Relaxed structures from a DFT study of the aqueous equilibrium [CrO2(O2)(H2O)] ⇌ [CrO2(O2)(OH)]⁻ + H⁺; ligand, in any protonation state: peroxide

They can include metastable forms and fragments. Learned potentials proposed many of the starting structures.

A dissolved species (1 Cr, 2 H and 5 O atoms, singlet), relaxed in B3LYP-D4 in a continuum of water:
8
pbc="F F F"
Cr 0.507 -0.42 -0.239
O -0.991 -0.601 -1.297
O 0.141 -1.302 -1.756
O -0.713 0.666 0.893
O 1.63 0.64 -0.531
O 0.927 -1.447 0.876
H -1.223 1.346 0.413
H -0.278 1.118 1.641

A dissolved species (1 Cr, 2 H and 5 O atoms, singlet), relaxed in B3LYP-D4 in a continuum of water:
8
pbc="F F F"
Cr 0.102 0.799 0.061
O -1.236 -1.377 0.587
O -0.559 -0.332 1.268
O 1.437 0.073 -0.785
O -1.037 1.224 -0.925
O 0.617 2.017 0.898
H 1.237 -0.317 -1.659
H -0.562 -2.087 0.555

A dissolved species (1 Cr, 4 H and 6 O atoms, singlet), relaxed in B3LYP-D4 in a continuum of water:
11
pbc="F F F"
Cr 0.065 0.047 -0.006
O -0.886 -1.51 0.09
O -1.704 -0.388 0.127
O 1.644 -1.422 -0.088
O 0.619 0.499 -1.423
O 0.811 0.549 1.301
O -0.856 2.001 0.021
H 1.639 -1.992 0.701
H 1.532 -2.026 -0.843
H -1.487 2.107 -0.712
H -1.378 2.135 0.832

A dissolved species with 12 outer waters (1 Cr, 26 H and 17 O atoms, singlet), relaxed in B3LYP-D4 in a continuum of water:
44
pbc="F F F"
Cr 2.752 -0.761 -0.199
O 1.682 -0.696 -1.724
O 2.971 -1.239 -1.921
O 1.218 -0.067 0.707
O 3.819 0.348 0.117
O 2.972 -2.053 0.676
H 0.625 0.658 0.26
H 1.423 0.194 1.706
O -0.375 -2.449 -2.589
H -1.032 -2.469 -1.858
H 0.381 -1.951 -2.217
O 1.687 0.366 3.13
H 1.739 -0.581 3.399
H 0.84 0.706 3.526
O -0.652 1.353 4.076
H -1.324 0.658 4.146
H -0.954 1.933 3.329
O -0.367 1.663 -0.23
H -0.024 2.293 -0.92
H -1.15 1.205 -0.634
O 0.497 3.309 -2.189
H 1.344 3.743 -2.006
H 0.706 2.587 -2.839
O 0.955 1.154 -3.765
H 1.376 0.6 -3.079
H 0.066 0.731 -3.874
O 1.669 -2.415 3.395
H 0.829 -2.434 2.891
H 2.345 -2.575 2.714
O -1.454 -0.193 -3.859
H -1.09 -1.054 -3.544
H -1.926 0.136 -3.064
O -0.633 -1.95 1.715
H -0.018 -1.325 1.273
H -1.138 -1.394 2.329
O -2.221 -2.22 -0.502
H -1.716 -2.217 0.349
H -2.96 -2.834 -0.378
O -2.502 0.372 -1.308
H -3.369 0.745 -1.087
H -2.515 -0.562 -0.979
O -1.278 2.988 1.996
H -0.977 2.536 1.169
H -2.222 3.159 1.861

A dissolved species with 12 outer waters (1 Cr, 26 H and 17 O atoms, singlet), relaxed in B3LYP-D4 in a continuum of water:
44
pbc="F F F"
Cr -0.551 -2.592 1.742
O -2.101 -3.309 2.445
O -1.062 -4.239 2.241
O -1.524 -0.944 1.848
O -0.214 -2.647 0.196
O 0.699 -2.183 2.611
H -2.436 -0.948 1.364
H -0.991 -0.129 1.503
O 0.251 2.956 2.883
H 1.177 2.665 3.073
H 0.329 3.87 2.568
O -0.96 -1.961 -2.528
H -0.263 -1.282 -2.691
H -0.746 -2.311 -1.645
O 2.972 -0.788 -1.274
H 2.787 -0.493 -0.351
H 2.797 -1.757 -1.253
O 2.735 1.851 3.314
H 3.5 2.402 3.088
H 2.694 1.163 2.606
O -0.188 1.044 1.009
H -0.13 1.818 1.626
H -0.441 1.375 0.104
O -0.835 1.708 -1.499
H -0.794 2.652 -1.78
H -0.158 1.222 -2.028
O 2.251 -3.478 -1.07
H 2 -3.866 -1.923
H 1.402 -3.294 -0.626
O 2.288 -0.027 1.319
H 1.394 0.358 1.131
H 2.082 -0.863 1.772
O -2.907 -0.107 -1.831
H -2.307 -0.833 -2.129
H -2.286 0.648 -1.706
O -3.725 -0.93 0.572
H -3.468 -0.588 -0.335
H -4.355 -0.284 0.928
O -0.713 4.358 -2.277
H -0.605 4.963 -1.526
H -1.525 4.66 -2.716
O 0.93 0.063 -2.808
H 1.718 -0.212 -2.26
H 1.278 0.283 -3.685

A dissolved species (1 Cr, 1 H and 5 O atoms, charge -1, singlet), relaxed in B3LYP-D4 in a continuum of water:
7
pbc="F F F"
Cr 0.569 0.198 -0.599
O -1.06 -0.072 1.485
O 0.142 -0.648 0.96
O -0.609 -0.045 -1.661
O 0.777 1.762 -0.307
O 1.932 -0.511 -1.045
H -1.75 -0.685 1.166

A dissolved species (1 Cr, 1 H and 5 O atoms, charge -1, singlet), relaxed in B3LYP-D4 in a continuum of water:
7
pbc="F F F"
Cr -0.236 -0.409 0.084
O -0.547 1.361 -0.385
O -1.718 0.555 -0.364
O -0.198 -1.565 -1.003
O 1.525 0.072 0.243
O -0.552 -0.966 1.535
H 1.726 0.953 -0.11

A dissolved species (1 Cr, 1 H and 5 O atoms, charge -1, singlet), relaxed in B3LYP-D4 in a continuum of water:
7
pbc="F F F"
Cr 0.046 0.004 0.476
O 1.228 -1.36 0.211
O 0.745 -0.841 -1.022
O -0.87 1.068 -0.701
O 0.86 1.083 1.305
O -1.109 -0.666 1.335
H -0.901 0.712 -1.604

A dissolved species with 12 outer waters (1 Cr, 25 H and 17 O atoms, charge -1, singlet), relaxed in B3LYP-D4 in a continuum of water:
43
pbc="F F F"
Cr -0.295 -1.044 -0.942
O -0.655 0.68 -1.555
O -1.821 -0.078 -1.259
O -0.402 -2.259 -1.942
O 1.472 -0.584 -0.999
O -0.434 -1.508 0.568
H 1.728 0.145 -1.635
O -0.098 2.801 0.167
H 0.185 2.424 1.045
H -0.318 2.017 -0.384
O 2.254 1.354 -2.661
H 2.292 2.191 -2.128
H 3.164 1.197 -2.956
O 0.661 1.718 2.526
H 1.362 1.106 2.197
H -0.114 1.133 2.705
O -0.537 -4.957 0.214
H -0.4 -5.731 0.779
H 0.224 -4.969 -0.414
O -2.621 3.71 0.68
H -1.671 3.485 0.51
H -2.625 4.159 1.539
O 1.541 -4.945 -1.613
H 2.129 -4.154 -1.51
H 2.127 -5.709 -1.507
O 3.114 -2.729 -1.303
H 3.649 -2.556 -2.093
H 2.524 -1.938 -1.216
O 2.154 3.608 -1.13
H 1.349 3.369 -0.6
H 2.877 3.651 -0.486
O -1.517 0.001 2.784
H -2.193 0.418 2.197
H -1.108 -0.664 2.198
O -5.924 0.37 0.753
H -6.083 -0.212 1.511
H -4.967 0.603 0.813
O -3.254 1.036 0.893
H -3.101 2.011 0.834
H -2.761 0.655 0.133
O 2.536 -0.009 1.451
H 3.39 0.414 1.277
H 2.165 -0.209 0.555

A dissolved species with 12 outer waters (1 Cr, 25 H and 17 O atoms, charge -1, singlet), relaxed in B3LYP-D4 in a continuum of water:
43
pbc="F F F"
Cr -0.91 -1.639 0.966
O -1.903 -0.27 0.196
O -2.685 -1.336 0.711
O -0.664 -3.057 0.293
O 0.558 -0.735 0.416
O -0.745 -1.682 2.552
H 0.428 0.249 0.299
O -3.619 2.109 2.007
H -3.154 2.38 1.184
H -2.918 1.697 2.56
O 1.804 2.674 -1.878
H 2.768 2.655 -1.777
H 1.581 1.848 -2.386
O -1.112 -3.188 -2.584
H -1.057 -3.239 -1.611
H -0.182 -3.345 -2.877
O -1.618 0.981 3.619
H -0.789 1.467 3.414
H -1.427 0.068 3.336
O -2.226 2.857 -0.326
H -2.159 3.82 -0.411
H -1.305 2.553 -0.128
O 1.725 -0.47 3.521
H 0.928 -0.957 3.235
H 2.43 -0.794 2.939
O 1.131 0.365 -3.148
H 0.188 0.135 -2.959
H 1.639 -0.297 -2.629
O 0.881 2.06 2.91
H 1.34 2.74 3.426
H 1.313 1.2 3.142
O -1.465 -0.432 -2.61
H -1.655 -0.298 -1.658
H -1.362 -1.411 -2.686
O 2.28 -1.556 -1.455
H 3.175 -1.466 -1.096
H 1.661 -1.315 -0.714
O 0.277 1.918 0.242
H 0.596 2.139 1.147
H 0.928 2.271 -0.415
O 1.554 -3.489 -3.242
H 1.884 -4.356 -2.96
H 1.888 -2.853 -2.563

A dissolved species with 12 outer waters (1 Cr, 25 H and 17 O atoms, charge -1, singlet), relaxed in B3LYP-D4 in a continuum of water:
43
pbc="F F F"
Cr 1.676 -0.309 -2.258
O 0.81 1.605 -0.613
O 1.259 0.252 -0.59
O 0.423 -0.045 -3.242
O 2.972 0.462 -2.77
O 1.953 -1.877 -2.043
H -0.195 1.47 -0.494
O 0.677 2.049 -5.108
H 0.559 1.326 -4.456
H -0.203 2.171 -5.494
O 0.639 0.613 3.43
H 0.836 0.476 4.368
H 1.159 -0.072 2.93
O 0.882 2.927 1.928
H 1.04 2.499 1.062
H 0.83 2.167 2.553
O -1.785 3.512 1.326
H -1.904 2.857 0.612
H -0.848 3.375 1.602
O -0.574 -2.691 1.443
H -0.761 -3.531 1.888
H -0.613 -2.881 0.466
O -1.711 1.098 -0.221
H -1.945 0.444 -0.919
H -1.712 0.589 0.632
O -0.608 -3.058 -1.233
H 0.284 -2.795 -1.53
H -1.191 -2.345 -1.577
O -2.006 -0.824 -2.19
H -2.753 -0.881 -2.805
H -1.233 -0.543 -2.73
O 1.762 -1.204 1.769
H 1.69 -0.658 0.96
H 0.997 -1.819 1.7
O -3.326 1.927 3.078
H -2.948 1.061 2.835
H -2.811 2.557 2.526
O -1.682 -0.252 2.156
H -1.411 -1.171 1.924
H -0.923 0.093 2.679
O 4.564 -2.643 -1.233
H 4.473 -3.526 -0.847
H 3.657 -2.405 -1.514

A dissolved species with 12 outer waters (1 Cr, 25 H and 17 O atoms, charge -1, singlet), relaxed in B3LYP-D4 in a continuum of water:
43
pbc="F F F"
Cr 1.442 1.411 -1.067
O -0.828 1.047 0.235
O 0.577 1.102 0.482
O 1.352 0.095 -2
O 0.786 2.681 -1.793
O 2.948 1.704 -0.613
H -1.02 0.042 0.202
O 1.055 -2.406 -0.708
H 1.622 -2.328 0.105
H 1.269 -1.607 -1.229
O 4.502 -0.301 0.619
H 5.074 -0.714 -0.046
H 4.001 0.384 0.128
O 2.599 -2.135 1.513
H 2.071 -1.698 2.226
H 3.277 -1.476 1.237
O -3.197 -1.746 -1.761
H -2.986 -1.002 -2.389
H -4.094 -1.565 -1.444
O 0.023 -0.523 -4.335
H 0.364 0.052 -5.037
H 0.537 -0.275 -3.533
O 1.012 1.726 3.739
H 1.021 2.007 4.666
H 0.09 1.9 3.427
O 1.067 -1.054 3.522
H 0.126 -1.268 3.321
H 1.089 -0.073 3.605
O -1.984 2.715 -2.417
H -1.024 2.721 -2.221
H -2.102 3.397 -3.096
O -1.57 -1.688 2.883
H -1.553 -1.643 1.895
H -2.144 -0.956 3.154
O -1.528 2.083 2.718
H -2.148 1.483 3.159
H -1.397 1.696 1.822
O -2.514 0.206 -3.503
H -2.362 1.092 -3.101
H -1.629 -0.058 -3.851
O -1.32 -1.487 0.171
H -0.483 -1.908 -0.168
H -2.021 -1.633 -0.517
